Relaxed structures: amorphous Fe59Zr19B14Y8

A learned potential made each cell by melting and quenching, and DFT then relaxed it at 0 K.

A cell of the glass, with its volume free (14 B, 59 Fe, 8 Y and 19 Zr atoms), relaxed in r2SCAN:
100
Lattice="11.3183 0 0 0 11.3183 0 0 0 11.3183" pbc="T T T"
Fe 8.406 3.587 0.112
Fe 2.662 4.306 0.192
Y 4.99 8.279 0.197
B 11.253 10.229 0.16
B 10.554 3.927 0.313
Fe 9.436 5.822 0.29
Fe 2.1 9.335 0.339
Zr 5.431 4.563 0.404
Fe 2.463 6.929 0.399
Y 6.559 0.432 0.604
Zr 1.396 0.897 0.554
Fe 10.13 1.99 0.677
Zr 8.204 8.838 0.776
Fe 0.458 5.47 0.936
Fe 9.674 11.022 1.231
Fe 0.991 3.253 1.716
B 1.061 7.372 1.743
Fe 7.743 5.118 1.767
Fe 6.782 7.087 2.308
Zr 4.06 2.548 2.375
Fe 10.13 4.065 2.439
Zr 3.59 10.772 2.388
Zr 2.991 5.412 2.548
Fe 2.935 8.164 2.502
Zr 0.478 9.626 2.47
Zr 9.907 6.992 2.561
Y 7.643 2.581 2.842
B 1.805 1.701 2.887
Fe 5.989 9.306 2.942
B 4.829 7.37 3.009
B 9.475 9.634 3.028
Fe 5.644 5.1 3.144
Fe 7.896 10.885 3.172
Zr 10.499 1.001 3.426
Fe 5.798 0.619 3.746
Fe 1.056 6.806 3.721
Fe 8.072 8.43 3.892
Fe 1.67 0.207 4.114
Fe 8.125 5.285 4.052
B 4.414 8.718 4.145
Zr 1.11 3.322 4.631
Fe 3.564 6.799 4.629
Fe 3.504 1.738 4.653
Fe 10.498 5.454 4.717
Fe 10.786 8.369 4.654
Fe 9.744 3.245 4.817
Fe 5.595 3.266 4.791
Zr 2.088 9.052 5.018
Fe 4.184 10.851 5.111
Zr 6.146 6.861 5.165
B 0.082 10.492 5.165
Fe 8.194 1.083 5.34
Fe 9.367 10.223 5.261
Fe 3.695 4.455 5.368
Zr 6.667 9.944 5.656
Fe 5.863 1.38 6.189
Fe 10.489 1.525 6.326
Zr 9.2 7.207 6.287
Fe 4.239 8.599 6.268
Zr 7.882 3.871 6.412
Y 1.484 6.103 6.422
Zr 1.694 0.384 6.638
Fe 3.704 2.377 6.904
Fe 0.124 8.945 6.899
Fe 10.513 4.397 7.048
Fe 4.403 6.364 7.039
Fe 5.448 4.347 7.147
Fe 1.085 2.943 7.45
Fe 7.647 0.162 7.601
Fe 10.036 10.75 7.564
Fe 7.131 6.295 7.833
Fe 5.747 8.227 7.964
Fe 8.115 9.015 8.005
B 9.112 5.511 8.11
Y 4.561 10.856 8.122
Fe 11.024 6.77 8.352
B 0.69 4.683 8.502
B 10.213 8.744 8.581
Zr 3.188 4.312 8.719
Y 2.865 7.923 8.844
Fe 0.242 1.292 9.018
Fe 2.573 1.504 9.115
Y 5.795 2.368 9.135
Y 9.136 2.037 9.15
Fe 5.397 6.076 9.337
Zr 0.95 10.308 9.345
Fe 7.728 4.673 9.425
Fe 8.921 7.215 9.409
B 6.938 7.867 9.596
Fe 6.914 10.05 9.639
Fe 10.322 4.909 9.719
Fe 9.371 10.182 9.905
Fe 1.442 5.794 9.978
Fe 0.85 3.312 10.282
B 3.65 5.962 10.473
B 10.627 0.325 10.723
Fe 3.682 11.06 10.842
Zr 11.128 7.827 10.896
Fe 7.235 6.384 11.005
Fe 3.694 2.165 11.083

A cell of the glass, with its volume free (14 B, 59 Fe, 8 Y and 19 Zr atoms), relaxed in r2SCAN:
100
Lattice="11.3662 0 0 0 11.3662 0 0 0 11.3662" pbc="T T T"
Fe 3.476 3.084 0.105
B 5.045 4.612 0.191
Fe 10.888 3.294 0.285
B 1.453 2.562 0.385
Zr 5.655 6.953 0.403
Fe 10.196 10.754 0.433
B 8.247 6.135 0.501
Zr 7.3 9.766 0.535
Zr 4.603 0.377 0.627
Fe 8.792 4.102 0.561
Y 8.595 1.419 0.651
B 0.876 10.403 0.698
Zr 10.209 8.295 0.899
Zr 2.15 7.554 1.254
Fe 4.47 9.297 1.576
Zr 6.797 4.406 2.005
Fe 2.779 1.761 2.072
Zr 10.715 5.666 2.128
Fe 7.89 7.168 2.135
Fe 2.418 10.528 2.064
Zr 0.255 1.118 2.21
Fe 1.096 3.705 2.185
Zr 3.628 4.987 2.188
B 6.098 8.314 2.378
Fe 6.538 0.615 2.537
Fe 5.008 2.391 2.491
B 4.511 7.443 2.467
Fe 9.804 3.306 2.652
Fe 0.23 9.863 2.805
B 6.189 9.994 2.914
Y 8.915 10.863 3.335
Fe 4.387 11.173 3.346
Fe 9.704 7.911 3.488
Fe 0.604 7.673 3.572
Fe 5.826 6.501 3.731
Fe 2.966 7.2 3.679
Fe 7.91 2.531 3.848
Fe 2.464 3.038 4.011
Fe 7.394 8.484 3.981
Fe 1.572 5.297 4.148
B 3.922 1.597 4.222
Fe 4.866 8.805 4.194
Fe 2.009 0.656 4.377
Zr 8.358 5.587 4.509
Fe 6.073 1.332 4.734
Zr 5.101 3.847 4.751
Zr 2.314 9.401 4.95
Zr 11.23 3.454 5.048
Fe 11.326 10.7 5.069
Fe 6.479 10.312 5.236
Fe 10.901 6.317 5.27
B 1.517 7.017 5.292
B 2.564 4.132 5.744
Fe 4.213 11.328 5.677
Zr 9.429 8.764 5.808
Zr 3.788 6.62 5.959
Fe 7.689 3.372 6.118
Fe 6.648 7.731 6.058
Fe 3.123 2.157 6.179
Fe 6.29 5.404 6.363
Y 9.128 0.829 6.47
Fe 4.71 9.079 6.704
Fe 1.241 5.352 6.77
Fe 4.011 4.357 7.302
Zr 5.648 1.914 7.365
Zr 0.85 7.949 7.459
Y 8.907 6.182 7.746
Y 1.451 0.058 7.783
Fe 4.476 10.987 7.99
Fe 10.276 9.766 8.13
Fe 6.793 4.092 8.278
Y 7.312 9.69 8.271
Fe 2.829 6.15 8.646
Zr 5.522 6.819 8.629
Fe 3.222 8.978 8.671
Fe 7.639 1.321 8.836
Y 9.632 3.199 9.033
Y 1.776 3.285 8.969
Fe 0.344 5.707 9.143
Fe 9.42 0.059 9.545
Fe 3.914 1.613 9.478
Fe 4.639 4.254 9.524
Fe 10.453 7.784 9.601
Fe 5.876 0.141 9.788
B 3.553 10.954 9.792
Fe 1.53 7.648 10.053
Fe 0.278 9.899 10.101
B 9.359 9.463 10.202
Fe 7.207 5.186 10.327
Fe 5.014 9.322 10.293
Fe 8.058 7.594 10.353
B 3.615 7.69 10.356
Fe 11.332 1.121 10.59
Fe 9.811 5.718 10.648
Zr 6.329 2.699 10.706
Fe 3.386 5.706 10.895
Fe 2.641 9.657 11.041
Fe 2.182 0.7 11.088
B 0.192 6.563 11.158
Fe 1.302 4.828 11.355

A cell of the glass, with its volume free (14 B, 59 Fe, 8 Y and 19 Zr atoms), relaxed in r2SCAN:
100
Lattice="11.3252 0 0 0 11.3252 0 0 0 11.3252" pbc="T T T"
Y 4.617 1.217 0.093
Zr 8.062 8.665 0.248
Y 2.197 7.309 0.487
B 10.182 4.206 0.753
Fe 7.445 1.628 0.866
Y 1.2 2.907 0.899
B 5.34 5.761 0.892
Fe 7.292 6.078 0.859
Fe 9.766 2.177 0.956
B 1.754 10.158 1.046
Fe 6.065 3.728 1.087
Fe 0.009 0.156 1.266
Fe 9.584 6.186 1.446
Fe 5.456 7.844 1.537
Fe 3.879 9.982 1.595
Fe 9.108 10.804 2
Fe 3.864 6.161 2.24
Fe 2.162 0.607 2.271
Y 11.005 8.628 2.328
Fe 3.83 3.073 2.497
B 3.628 8.186 2.503
Zr 6.502 10.536 2.468
Zr 8.424 3.897 2.61
Fe 10.883 4.279 2.621
Fe 6.055 2.125 2.933
Fe 10.835 1.715 3.13
Fe 2.246 9.67 3.087
Fe 8.358 1.28 3.316
Zr 1.875 4.966 3.439
Y 8.005 7.652 3.444
Zr 5.752 5.108 3.552
Fe 2.211 7.472 3.779
Fe 5.044 7.958 3.917
Fe 10.604 6.185 4.037
Zr 4.103 0.546 4.11
Fe 1.909 2.401 4.111
Fe 8.863 10.344 4.544
Fe 11.045 3.549 4.778
Fe 4.097 3.369 4.916
Y 0.738 11.117 4.854
Fe 6.725 0.511 5.036
Fe 7.036 2.908 4.978
Fe 10.783 8.559 5.027
Fe 3.734 6.133 5.168
Fe 6.481 9.433 5.322
Zr 8.601 4.954 5.668
Fe 0.943 6.862 5.683
Fe 6.216 6.923 5.745
B 11.123 5.248 5.899
Zr 9.327 1.615 5.967
B 5.27 2.083 6.018
Y 3.499 8.947 6.045
Fe 5.837 4.399 6.398
Fe 3.11 1.608 6.532
Fe 0.715 1.981 6.495
Zr 2.12 4.392 6.565
Zr 8.795 7.896 6.674
Fe 10.014 10.336 6.723
Fe 7.751 10.657 7.043
Fe 6.98 1.821 7.203
Fe 10.655 3.736 7.216
B 2.124 6.796 7.306
Zr 5.218 0.017 7.481
Zr 0.615 8.855 7.533
Fe 6.304 8.494 7.642
Zr 4.48 6.245 7.738
Fe 7.09 6.067 7.935
Fe 0.178 0.269 8.101
Zr 11.229 5.916 8.326
B 10.609 2.16 8.369
Zr 4.937 3.108 8.495
Zr 8.212 3.681 8.504
Fe 2.53 11.026 8.471
Fe 9.059 0.663 8.628
Fe 4.402 9.356 8.845
Fe 2.595 8.019 8.923
Fe 9.141 9.323 8.884
Zr 1.73 2.536 8.98
Fe 2.416 5.555 9.09
B 7.679 7.725 9.139
Fe 6.953 9.962 9.421
Fe 6.959 1.069 9.571
Fe 10.561 3.634 10.032
B 7.593 6.133 9.992
B 1.145 4.582 10.148
Fe 9.464 6.972 10.055
Fe 10.883 1.223 10.308
Fe 6.063 4.78 10.304
Zr 5.407 7.351 10.265
Y 0.047 9.512 10.436
B 8.656 2.124 10.467
B 6.816 2.884 10.548
Fe 3.001 9.769 10.644
Fe 1.813 0.45 10.844
Fe 8.958 11.278 10.972
Zr 3.627 4.481 11.096
Fe 8.395 4.216 11.172
Fe 11.184 5.708 11.18
Fe 5.378 9.787 11.216
B 6.953 11.056 11.293

A cell of the glass, with its volume free (14 B, 59 Fe, 8 Y and 19 Zr atoms), relaxed in r2SCAN:
100
Lattice="11.3039 0 0 0 11.3039 0 0 0 11.3039" pbc="T T T"
Zr 2.556 2.86 0.398
B 0.193 5.911 0.519
Fe 9.774 2.006 0.624
Fe 9.294 8.973 0.559
Fe 2.651 9.602 0.727
Zr 7.272 5.078 0.839
Fe 4.607 1.117 0.936
Y 2.779 6.158 1.019
Fe 0.359 4.03 1.195
Fe 0.635 8.103 1.179
B 2.451 0.422 1.252
Fe 9.762 6.429 1.332
Zr 7.111 1.914 1.441
Fe 4.792 8.517 1.432
Fe 6.412 10.433 1.722
Fe 0.582 1.788 2.071
Zr 7.539 7.947 2.312
Fe 3.969 10.607 2.406
Zr 4.765 3.561 2.467
Fe 5.352 6.462 2.613
Zr 9.054 10.911 2.645
Fe 0.304 5.989 2.711
Fe 10.274 8.428 2.728
Zr 9.66 3.742 2.752
Fe 3.009 1.463 2.966
Fe 1.942 3.797 3.128
Zr 0.992 10.61 3.063
Fe 7.105 4.824 3.358
Y 2.722 8.076 3.512
Fe 5.72 0.715 3.584
Fe 9.166 6.262 3.656
B 6.995 10.206 3.717
Fe 10.109 1.437 3.875
Fe 5.44 8.986 3.889
Fe 7.563 2.41 4.081
B 1.787 5.65 4.081
Fe 3.926 5.52 4.281
B 10.487 9.556 4.45
Fe 0.113 7.534 4.622
Fe 8.394 8.917 4.654
Fe 3.598 2.864 4.848
Fe 5.766 3.8 4.995
Zr 3.752 10.827 5.054
Y 1.12 1.739 5.339
B 2.408 4.506 5.299
Zr 6.484 6.689 5.329
Fe 8.265 4.603 5.459
Y 11.096 4.785 5.575
Fe 10.342 11.166 5.684
Fe 9.301 7.024 5.789
Fe 9.41 2.419 5.854
Fe 1.991 6.509 5.986
Y 7.732 0.128 6.059
B 7.354 2.829 6.07
Fe 3.978 7.839 6.129
B 10.063 9.024 6.059
Fe 5.841 9.354 6.297
Zr 1.286 9.502 6.308
Fe 4.179 5.171 6.687
Y 5.086 1.683 7.029
Fe 8.034 8.602 7.079
Fe 6.461 4.375 7.183
Fe 11.129 7.497 7.285
Fe 2.614 0.301 7.353
B 9.968 1.153 7.413
Fe 10.641 3.075 7.935
Zr 8.634 5.879 7.935
Fe 8.164 2.782 8.006
Y 2.311 3.381 8.04
Fe 3.869 9.592 7.972
Zr 10.049 10.076 8.322
Fe 0.609 0.753 8.397
Fe 0.032 5.404 8.358
Zr 5.683 7.132 8.415
B 4.981 4.17 8.529
Zr 2.402 6.984 8.566
Fe 6.27 9.881 8.769
B 6.203 2.934 8.928
Fe 1.561 9.552 9.02
Fe 8.262 8.417 9.432
Fe 9.719 1.446 9.504
Fe 6.754 4.739 9.597
Fe 5.907 1.092 9.832
Fe 3.835 5.08 9.899
Zr 3.139 0.299 9.953
B 7.432 6.558 10.086
Zr 10.89 7.49 10.088
Fe 1.261 4.904 10.25
Fe 0.395 2.509 10.253
Fe 7.753 2.611 10.347
Fe 3.963 8.456 10.276
Zr 9.74 4.493 10.487
B 1.788 8.395 10.698
Zr 8.014 11.027 10.704
Fe 5.231 3.218 10.861
Fe 5.198 10.362 11.033
Fe 6.666 8.454 11.078
Fe 5.329 6.498 11.185
B 8.537 7.14 11.199
Y 0.156 10.934 11.239
